Relaxed structures from a DFT study of the gas-phase reaction MoH2Cp2 + HOSiH2OSiH2OH → MoH(OSiH2OSiH2OH)Cp2 + H2; second reactant: a molecular model of a pair of neighbouring silanols, surface modeled: silica

They can include metastable forms and fragments. Learned potentials proposed many of the starting structures.

The reactants' complex (10 C, 18 H, 1 Mo, 3 O and 2 Si atoms, singlet), relaxed in ωB97X-D3(BJ):
34
pbc="F F F"
Mo 0.571 -0.057 -0.915
C 0.962 -1.678 -2.451
H 1.117 -1.481 -3.51
C -0.277 -2.009 -1.835
H -1.242 -2.068 -2.335
C -0.049 -2.236 -0.451
H -0.808 -2.502 0.282
C 1.34 -2.055 -0.181
H 1.832 -2.219 0.777
C 1.965 -1.717 -1.426
H 3.031 -1.557 -1.577
C 1.389 1.748 -2.009
H 1.481 1.809 -3.091
C 2.368 1.251 -1.087
H 3.349 0.862 -1.352
C 1.865 1.405 0.247
H 2.384 1.172 1.175
C 0.579 2.009 0.14
H -0.082 2.25 0.971
C 0.29 2.221 -1.234
H -0.623 2.668 -1.623
H -0.901 0.241 -1.659
H -0.539 -0.086 0.332
O -2.715 1.516 0.174
H -2.047 1.023 -0.334
Si -3.185 0.796 1.567
H -3.65 -0.594 1.311
H -4.266 1.641 2.118
O -1.98 0.712 2.678
Si -0.97 -0.444 3.253
H -0.926 -0.356 4.727
H -1.503 -1.762 2.808
O 0.573 -0.244 2.74
H 0.665 -0.262 1.769
